Relaxed surfaces of AlSc7O12 (R-3)

Miller indices refer to the conventional cell with roughly a = 8.8 Å, c = 10.1 Å. A slab's termination, or an adsorbate's site, needn't be the most stable one. Unless it was free, the lattice is the bulk crystal's, which may come from another functional.

A (21-31) slab with H added as an adsorbate (6 Al, 1 H, 72 O and 42 Sc atoms, net moment 1 μB), relaxed in r2SCAN with the first 75 atoms held:
121
Lattice="12.2416 0 0 -0.776 13.4308 0 0 0 23.2452" pbc="T T F"
O 5.752 11.108 6.367
O -0.535 11.401 6.538
Al 11.222 13.025 6.489
O 3.148 12.916 6.627
O 9.553 12.981 6.725
O 8.895 9.537 6.841
O 2.727 9.683 6.837
O 4.854 4.205 6.912
O 10.974 4.211 6.935
O 0.659 0.932 7.048
O 8.207 5.936 6.985
O 2.102 5.995 7.013
O 5.065 7.36 7.269
O 11.182 7.355 7.282
Sc 4.051 11.276 7.257
Sc 0.068 5.683 7.368
Sc 6.158 5.657 7.364
Sc 6.954 10.105 7.425
Sc 9.15 7.663 7.533
Sc 3.042 7.782 7.493
Sc 0.884 10.193 7.539
Sc 2.969 4.182 7.583
Sc 9.053 4.15 7.586
Sc 2.653 0.284 7.714
Sc 9.928 10.984 7.718
Sc 8.684 0.279 7.799
O 6.758 0.785 7.916
Sc 5.598 2.434 7.928
Sc 11.73 2.524 7.881
O 9.608 2.129 7.965
O 3.487 2.157 8.021
O 7.07 3.843 8.264
O 0.962 3.851 8.251
O 7.963 11.612 8.382
O 1.492 11.732 8.515
O 7.372 8.272 8.642
O 1.257 8.36 8.597
O 5.226 9.771 8.628
O 11.295 9.774 8.715
Al 5.555 7.961 9.001
Al 11.688 7.976 9.003
O -0.168 6.125 9.368
O 5.929 6.117 9.381
O 3.741 7.581 9.492
O 9.86 7.581 9.525
O 4.211 12.19 9.451
O 3.227 4.365 9.564
O 9.363 4.361 9.553
O 10.397 12.128 9.664
O 2.351 0.505 9.88
O 8.585 0.468 9.867
O 5.41 2.033 9.931
O 11.609 1.951 9.859
Sc 6.409 0.156 9.972
Sc 3.3 2.292 10.195
Sc 9.468 2.296 10.185
Sc 1.139 4.685 10.186
Sc 7.244 4.675 10.181
Sc 0.352 0.031 10.312
Sc 4.993 10.493 10.433
Sc 2.284 11.977 10.373
Sc 8.405 11.977 10.373
Sc 2.045 8.232 10.55
Sc 4.206 5.839 10.559
Sc 10.343 5.848 10.564
Sc 8.118 8.227 10.56
O -0.066 8.49 10.814
Sc 11.177 10.368 10.773
O 5.977 8.572 10.886
O 2.994 10.019 10.865
O 9.001 10.055 10.878
O 6.413 11.826 11.081
O 2.118 6.159 11.181
O 8.224 6.162 11.192
O 0.358 11.764 11.295
O 7.734 2.934 11.224
O 1.603 2.937 11.255
O 5.52 4.398 11.375
O 11.647 4.39 11.361
Al 5.891 2.545 11.738
Al 12.047 2.559 11.754
O 6.266 0.736 12.014
O 0.125 0.729 12.141
O 4.084 2.177 12.146
O 10.225 2.2 12.111
O 2.84 12.314 12.297
O 8.904 12.334 12.353
O 4.384 6.675 12.489
O 10.519 6.674 12.481
O 1.865 8.379 12.723
Sc -0.257 8.095 12.82
O 7.982 8.374 12.764
O 10.819 9.742 12.844
Sc 5.844 8.053 12.867
Sc 8.856 10.213 12.943
Sc 2.742 10.225 13.044
Sc 6.811 12.841 13.037
Sc 4.513 0.343 13.235
Sc 8.412 2.834 13.219
Sc 2.386 6.356 13.165
Sc 8.516 6.36 13.16
Sc 10.564 0.436 13.252
Sc 2.323 2.76 13.261
Sc 0.766 12.664 13.327
Sc 5.284 4.857 13.375
Sc 11.428 4.871 13.379
O 0.284 3.162 13.477
O 6.398 3.153 13.462
O 4.722 9.673 13.524
O 3.244 4.54 13.736
O 9.377 4.557 13.738
O 0.494 6.324 13.828
O 6.612 6.309 13.811
O 2.658 0.868 13.948
O 8.7 0.936 13.875
O 7.237 10.974 13.955
O 1.379 11.015 14.109
O 5.086 12.5 14.135
O 11.166 12.88 14.426
Al 5.587 10.845 14.617
H 11.096 12.338 15.213

A (21-31) slab with H added as an adsorbate (6 Al, 1 H, 72 O and 42 Sc atoms, net moment 1 μB), relaxed in r2SCAN with the first 75 atoms held:
121
Lattice="12.2416 0 0 -0.776 13.4308 0 0 0 23.2452" pbc="T T F"
O 5.752 11.108 6.367
O -0.535 11.401 6.538
Al 11.222 13.025 6.489
O 3.148 12.916 6.627
O 9.553 12.981 6.725
O 8.895 9.537 6.841
O 2.727 9.683 6.837
O 4.854 4.205 6.912
O 10.974 4.211 6.935
O 0.659 0.932 7.048
O 8.207 5.936 6.985
O 2.102 5.995 7.013
O 5.065 7.36 7.269
O 11.182 7.355 7.282
Sc 4.051 11.276 7.257
Sc 0.068 5.683 7.368
Sc 6.158 5.657 7.364
Sc 6.954 10.105 7.425
Sc 9.15 7.663 7.533
Sc 3.042 7.782 7.493
Sc 0.884 10.193 7.539
Sc 2.969 4.182 7.583
Sc 9.053 4.15 7.586
Sc 2.653 0.284 7.714
Sc 9.928 10.984 7.718
Sc 8.684 0.279 7.799
O 6.758 0.785 7.916
Sc 5.598 2.434 7.928
Sc 11.73 2.524 7.881
O 9.608 2.129 7.965
O 3.487 2.157 8.021
O 7.07 3.843 8.264
O 0.962 3.851 8.251
O 7.963 11.612 8.382
O 1.492 11.732 8.515
O 7.372 8.272 8.642
O 1.257 8.36 8.597
O 5.226 9.771 8.628
O 11.295 9.774 8.715
Al 5.555 7.961 9.001
Al 11.688 7.976 9.003
O -0.168 6.125 9.368
O 5.929 6.117 9.381
O 3.741 7.581 9.492
O 9.86 7.581 9.525
O 4.211 12.19 9.451
O 3.227 4.365 9.564
O 9.363 4.361 9.553
O 10.397 12.128 9.664
O 2.351 0.505 9.88
O 8.585 0.468 9.867
O 5.41 2.033 9.931
O 11.609 1.951 9.859
Sc 6.409 0.156 9.972
Sc 3.3 2.292 10.195
Sc 9.468 2.296 10.185
Sc 1.139 4.685 10.186
Sc 7.244 4.675 10.181
Sc 0.352 0.031 10.312
Sc 4.993 10.493 10.433
Sc 2.284 11.977 10.373
Sc 8.405 11.977 10.373
Sc 2.045 8.232 10.55
Sc 4.206 5.839 10.559
Sc 10.343 5.848 10.564
Sc 8.118 8.227 10.56
O -0.066 8.49 10.814
Sc 11.177 10.368 10.773
O 5.977 8.572 10.886
O 2.994 10.019 10.865
O 9.001 10.055 10.878
O 6.413 11.826 11.081
O 2.118 6.159 11.181
O 8.224 6.162 11.192
O 0.358 11.764 11.295
O 7.726 2.929 11.22
O 1.603 2.947 11.25
O 5.514 4.4 11.375
O 11.651 4.401 11.362
Al 5.889 2.539 11.743
Al 12.035 2.569 11.749
O 6.243 0.724 12.016
O 0.148 0.759 12.119
O 4.078 2.169 12.147
O 10.226 2.216 12.108
O 2.859 12.232 12.325
O 8.879 12.317 12.351
O 4.382 6.691 12.488
O 10.513 6.665 12.478
O 1.862 8.418 12.742
Sc -0.278 8.067 12.797
O 7.99 8.377 12.766
Sc 5.862 8.053 12.862
O 10.843 9.728 12.854
Sc 2.793 10.218 12.974
Sc 8.868 10.241 12.96
Sc 6.816 12.852 13.044
Sc 4.484 0.317 13.229
Sc 8.426 2.818 13.217
Sc 2.393 6.353 13.167
Sc 8.516 6.357 13.162
Sc 10.601 0.392 13.311
Sc 2.319 2.775 13.252
Sc 5.291 4.855 13.374
Sc 11.424 4.865 13.383
Sc 0.54 12.816 13.378
O 0.288 3.173 13.473
O 6.398 3.158 13.458
O 4.696 9.696 13.469
O 3.246 4.553 13.733
O 9.379 4.562 13.745
O 0.498 6.329 13.824
O 6.61 6.315 13.807
O 2.62 0.882 13.933
O 8.673 0.935 13.878
O 7.211 10.955 13.947
O 1.405 11.044 14.238
O 5.069 12.509 14.152
O 11.131 12.843 14.331
Al 5.567 10.853 14.604
H 0.842 10.653 14.909

A (21-31) slab (6 Al, 72 O and 42 Sc atoms), relaxed in r2SCAN with the first 75 atoms held:
120
Lattice="12.2416 0 0 -0.776 13.4308 0 0 0 23.2452" pbc="T T F"
O 5.752 11.108 6.367
O -0.535 11.401 6.538
Al 11.222 13.025 6.489
O 3.148 12.916 6.627
O 9.553 12.981 6.725
O 8.895 9.537 6.841
O 2.727 9.683 6.837
O 4.854 4.205 6.912
O 10.974 4.211 6.935
O 0.659 0.932 7.048
O 8.207 5.936 6.985
O 2.102 5.995 7.013
O 5.065 7.36 7.269
O 11.182 7.355 7.282
Sc 4.051 11.276 7.257
Sc 0.068 5.683 7.368
Sc 6.158 5.657 7.364
Sc 6.954 10.105 7.425
Sc 9.15 7.663 7.533
Sc 3.042 7.782 7.493
Sc 0.884 10.193 7.539
Sc 2.969 4.182 7.583
Sc 9.053 4.15 7.586
Sc 2.653 0.284 7.714
Sc 9.928 10.984 7.718
Sc 8.684 0.279 7.799
O 6.758 0.785 7.916
Sc 5.598 2.434 7.928
Sc 11.73 2.524 7.881
O 9.608 2.129 7.965
O 3.487 2.157 8.021
O 7.07 3.843 8.264
O 0.962 3.851 8.251
O 7.963 11.612 8.382
O 1.492 11.732 8.515
O 7.372 8.272 8.642
O 1.257 8.36 8.597
O 5.226 9.771 8.628
O 11.295 9.774 8.715
Al 5.555 7.961 9.001
Al 11.688 7.976 9.003
O -0.168 6.125 9.368
O 5.929 6.117 9.381
O 3.741 7.581 9.492
O 9.86 7.581 9.525
O 4.211 12.19 9.451
O 3.227 4.365 9.564
O 9.363 4.361 9.553
O 10.397 12.128 9.664
O 2.351 0.505 9.88
O 8.585 0.468 9.867
O 5.41 2.033 9.931
O 11.609 1.951 9.859
Sc 6.409 0.156 9.972
Sc 3.3 2.292 10.195
Sc 9.468 2.296 10.185
Sc 1.139 4.685 10.186
Sc 7.244 4.675 10.181
Sc 0.352 0.031 10.312
Sc 4.993 10.493 10.433
Sc 2.284 11.977 10.373
Sc 8.405 11.977 10.373
Sc 2.045 8.232 10.55
Sc 4.206 5.839 10.559
Sc 10.343 5.848 10.564
Sc 8.118 8.227 10.56
O -0.066 8.49 10.814
Sc 11.177 10.368 10.773
O 5.977 8.572 10.886
O 2.994 10.019 10.865
O 9.001 10.055 10.878
O 6.413 11.826 11.081
O 2.118 6.159 11.181
O 8.224 6.162 11.192
O 0.358 11.764 11.295
O 7.727 2.943 11.22
O 1.603 2.942 11.253
O 5.512 4.399 11.378
O 11.657 4.406 11.363
Al 5.898 2.548 11.743
Al 12.032 2.562 11.744
O 6.292 0.75 12.029
O 0.118 0.752 12.118
O 4.088 2.163 12.148
O 10.215 2.25 12.104
O 3.075 12.224 12.229
O 8.849 12.343 12.362
O 4.382 6.673 12.493
O 10.517 6.681 12.48
O 1.857 8.367 12.724
Sc -0.253 8.09 12.817
O 7.979 8.395 12.781
O 10.829 9.739 12.83
Sc 5.857 7.999 12.863
Sc 8.903 10.245 12.946
Sc 2.692 10.239 13.03
Sc 6.883 12.971 13.026
Sc 4.461 0.33 13.206
Sc 8.437 2.861 13.211
Sc 2.376 6.342 13.163
Sc 8.534 6.373 13.16
Sc 10.632 0.417 13.32
Sc 2.305 2.743 13.252
Sc 5.278 4.842 13.378
Sc 11.429 4.867 13.381
O 0.281 3.165 13.475
O 6.406 3.169 13.463
Sc 0.517 12.68 13.489
O 3.243 4.53 13.733
O 4.687 9.59 13.694
O 9.38 4.587 13.76
O 0.491 6.319 13.834
O 6.613 6.313 13.81
O 2.617 0.841 13.908
O 8.692 0.985 13.904
O 7.259 10.975 14.02
O 1.421 11.04 14.116
O 5.103 12.553 14.204
Al 5.589 10.929 14.253
O 11.058 12.846 14.379

A (21-31) slab (6 Al, 72 O and 42 Sc atoms), relaxed in HSE06+D4 with the first 75 atoms held:
120
Lattice="12.2416 0 0 -0.776 13.4308 0 0 0 23.2452" pbc="T T F"
O 5.752 11.108 6.367
O -0.535 11.401 6.538
Al 11.222 13.025 6.489
O 3.148 12.916 6.627
O 9.553 12.981 6.725
O 8.895 9.537 6.841
O 2.727 9.683 6.837
O 4.854 4.205 6.912
O 10.974 4.211 6.935
O 0.659 0.932 7.048
O 8.207 5.936 6.985
O 2.102 5.995 7.013
O 5.065 7.36 7.269
O 11.182 7.355 7.282
Sc 4.051 11.276 7.257
Sc 0.068 5.683 7.368
Sc 6.158 5.657 7.364
Sc 6.954 10.105 7.425
Sc 9.15 7.663 7.533
Sc 3.042 7.782 7.493
Sc 0.884 10.193 7.539
Sc 2.969 4.182 7.583
Sc 9.053 4.15 7.586
Sc 2.653 0.284 7.714
Sc 9.928 10.984 7.718
Sc 8.684 0.279 7.799
O 6.758 0.785 7.916
Sc 5.598 2.434 7.928
Sc 11.73 2.524 7.881
O 9.608 2.129 7.965
O 3.487 2.157 8.021
O 7.07 3.843 8.264
O 0.962 3.851 8.251
O 7.963 11.612 8.382
O 1.492 11.732 8.515
O 7.372 8.272 8.642
O 1.257 8.36 8.597
O 5.226 9.771 8.628
O 11.295 9.774 8.715
Al 5.555 7.961 9.001
Al 11.688 7.976 9.003
O -0.168 6.125 9.368
O 5.929 6.117 9.381
O 3.741 7.581 9.492
O 9.86 7.581 9.525
O 4.211 12.19 9.451
O 3.227 4.365 9.564
O 9.363 4.361 9.553
O 10.397 12.128 9.664
O 2.351 0.505 9.88
O 8.585 0.468 9.867
O 5.41 2.033 9.931
O 11.609 1.951 9.859
Sc 6.409 0.156 9.972
Sc 3.3 2.292 10.195
Sc 9.468 2.296 10.185
Sc 1.139 4.685 10.186
Sc 7.244 4.675 10.181
Sc 0.352 0.031 10.312
Sc 4.993 10.493 10.433
Sc 2.284 11.977 10.373
Sc 8.405 11.977 10.373
Sc 2.045 8.232 10.55
Sc 4.206 5.839 10.559
Sc 10.343 5.848 10.564
Sc 8.118 8.227 10.56
O -0.066 8.49 10.814
Sc 11.177 10.368 10.773
O 5.977 8.572 10.886
O 2.994 10.019 10.865
O 9.001 10.055 10.878
O 6.413 11.826 11.081
O 2.118 6.159 11.181
O 8.224 6.162 11.192
O 0.358 11.764 11.295
O 1.606 2.944 11.235
O 7.73 2.945 11.204
O 11.658 4.408 11.344
O 5.514 4.401 11.359
Al 5.899 2.549 11.72
Al 12.031 2.563 11.721
O 6.29 0.752 12.009
O 0.111 0.756 12.098
O 4.089 2.164 12.129
O 10.215 2.256 12.086
O 3.102 12.213 12.201
O 8.846 12.341 12.342
O 4.382 6.667 12.48
O 10.516 6.674 12.466
O 1.856 8.365 12.707
Sc 5.858 7.989 12.838
Sc -0.257 8.081 12.793
O 7.978 8.39 12.762
O 10.821 9.725 12.807
Sc 8.901 10.24 12.924
Sc 2.687 10.239 13.002
Sc 6.884 12.974 12.995
Sc 2.376 6.34 13.142
Sc 8.535 6.371 13.14
Sc 4.462 0.328 13.164
Sc 2.302 2.741 13.219
Sc 8.434 2.863 13.181
Sc 10.627 0.42 13.285
Sc 5.278 4.837 13.344
Sc 11.43 4.862 13.348
O 0.287 3.172 13.446
O 6.409 3.174 13.434
Sc 0.508 12.68 13.468
O 4.689 9.594 13.641
O 3.244 4.526 13.689
O 9.382 4.585 13.718
O 0.491 6.313 13.792
O 6.613 6.305 13.771
O 2.617 0.836 13.852
O 8.692 0.991 13.856
O 7.253 10.973 13.974
O 1.428 11.054 14.081
Al 5.587 10.932 14.191
O 5.109 12.555 14.16
O 11.047 12.853 14.34

A (21-31) slab with H added as an adsorbate (6 Al, 1 H, 72 O and 42 Sc atoms, net moment 1 μB), relaxed in HSE06+D4 with the first 75 atoms held:
121
Lattice="12.2416 0 0 -0.776 13.4308 0 0 0 23.2452" pbc="T T F"
O 5.752 11.108 6.367
O -0.535 11.401 6.538
Al 11.222 13.025 6.489
O 3.148 12.916 6.627
O 9.553 12.981 6.725
O 8.895 9.537 6.841
O 2.727 9.683 6.837
O 4.854 4.205 6.912
O 10.974 4.211 6.935
O 0.659 0.932 7.048
O 8.207 5.936 6.985
O 2.102 5.995 7.013
O 5.065 7.36 7.269
O 11.182 7.355 7.282
Sc 4.051 11.276 7.257
Sc 0.068 5.683 7.368
Sc 6.158 5.657 7.364
Sc 6.954 10.105 7.425
Sc 9.15 7.663 7.533
Sc 3.042 7.782 7.493
Sc 0.884 10.193 7.539
Sc 2.969 4.182 7.583
Sc 9.053 4.15 7.586
Sc 2.653 0.284 7.714
Sc 9.928 10.984 7.718
Sc 8.684 0.279 7.799
O 6.758 0.785 7.916
Sc 5.598 2.434 7.928
Sc 11.73 2.524 7.881
O 9.608 2.129 7.965
O 3.487 2.157 8.021
O 7.07 3.843 8.264
O 0.962 3.851 8.251
O 7.963 11.612 8.382
O 1.492 11.732 8.515
O 7.372 8.272 8.642
O 1.257 8.36 8.597
O 5.226 9.771 8.628
O 11.295 9.774 8.715
Al 5.555 7.961 9.001
Al 11.688 7.976 9.003
O -0.168 6.125 9.368
O 5.929 6.117 9.381
O 3.741 7.581 9.492
O 9.86 7.581 9.525
O 4.211 12.19 9.451
O 3.227 4.365 9.564
O 9.363 4.361 9.553
O 10.397 12.128 9.664
O 2.351 0.505 9.88
O 8.585 0.468 9.867
O 5.41 2.033 9.931
O 11.609 1.951 9.859
Sc 6.409 0.156 9.972
Sc 3.3 2.292 10.195
Sc 9.468 2.296 10.185
Sc 1.139 4.685 10.186
Sc 7.244 4.675 10.181
Sc 0.352 0.031 10.312
Sc 4.993 10.493 10.433
Sc 2.284 11.977 10.373
Sc 8.405 11.977 10.373
Sc 2.045 8.232 10.55
Sc 4.206 5.839 10.559
Sc 10.343 5.848 10.564
Sc 8.118 8.227 10.56
O -0.066 8.49 10.814
Sc 11.177 10.368 10.773
O 5.977 8.572 10.886
O 2.994 10.019 10.865
O 9.001 10.055 10.878
O 6.413 11.826 11.081
O 2.118 6.159 11.181
O 8.224 6.162 11.192
O 0.358 11.764 11.295
O 1.605 2.939 11.237
O 7.737 2.937 11.208
O 11.649 4.392 11.343
O 5.521 4.4 11.357
Al 5.891 2.546 11.717
Al 12.047 2.56 11.731
O 6.263 0.738 11.995
O 0.117 0.733 12.121
O 4.084 2.177 12.128
O 10.225 2.204 12.093
O 2.848 12.309 12.274
O 8.904 12.333 12.334
O 4.383 6.669 12.476
O 10.518 6.668 12.468
O 1.863 8.375 12.707
O 7.98 8.371 12.748
Sc 5.843 8.043 12.841
Sc -0.261 8.086 12.797
O 10.812 9.728 12.822
Sc 8.854 10.209 12.921
Sc 2.742 10.219 13.017
Sc 6.811 12.843 13.008
Sc 2.387 6.353 13.145
Sc 8.517 6.359 13.141
Sc 4.513 0.341 13.195
Sc 10.56 0.439 13.212
Sc 2.321 2.759 13.229
Sc 8.408 2.835 13.188
Sc 5.285 4.853 13.343
Sc 11.43 4.866 13.346
Sc 0.768 12.658 13.307
O 0.289 3.169 13.447
O 6.401 3.159 13.434
O 4.724 9.673 13.473
O 3.247 4.536 13.693
O 9.378 4.555 13.696
O 8.701 0.94 13.828
O 0.494 6.317 13.787
O 6.613 6.302 13.771
O 2.659 0.867 13.899
O 7.236 10.977 13.915
O 1.392 11.02 14.079
O 5.088 12.5 14.088
O 11.161 12.885 14.383
Al 5.585 10.847 14.559
H 11.074 12.349 15.17
